Relaxed structures: Cu5Zn8 with Pt on 3 of 10 Cu sites and Ga on 2 of 16 Zn sites

The cell and atoms relaxed within their starting symmetry. The learned potential PET-MAD chose the sites of any additives.

The crystal (Cu7Ga2Pt3Zn14), relaxed in r2SCAN:
{"group": "Cm", "cell": {"a": 8.915, "b": 12.561, "c": 7.599, "beta": 124.47}, "sites": [["Cu", "2a", 0.1344, 0.5, 0.9926], ["Cu", "2a", 0.3367, 0, 0.3376], ["Cu", "2a", 0.3594, 0, 0.0097], ["Cu", "4b", 0.1907, 0.1761, 0.3651], ["Cu", "4b", 0.3155, 0.3216, 0.6412], ["Ga", "4b", 0.3451, 0.3543, 0.3464], ["Pt", "2a", 0.4991, 0.5, 0.6358], ["Pt", "4b", 0.3292, 0.3258, 0.0093], ["Zn", "2a", 0.0069, 0, 0.2373], ["Zn", "2a", 0.1424, 0.5, 0.3834], ["Zn", "2a", 0.2931, 0, 0.6397], ["Zn", "2a", 0.299, 0.5, 0.7986], ["Zn", "4b", 0.0192, 0.3694, 0.6452], ["Zn", "4b", 0.0211, 0.3174, 0.9787], ["Zn", "4b", 0.1127, 0.1109, 0.001], ["Zn", "4b", 0.1709, 0.1771, 0.7159], ["Zn", "4b", 0.4602, 0.171, 0.2798]]}
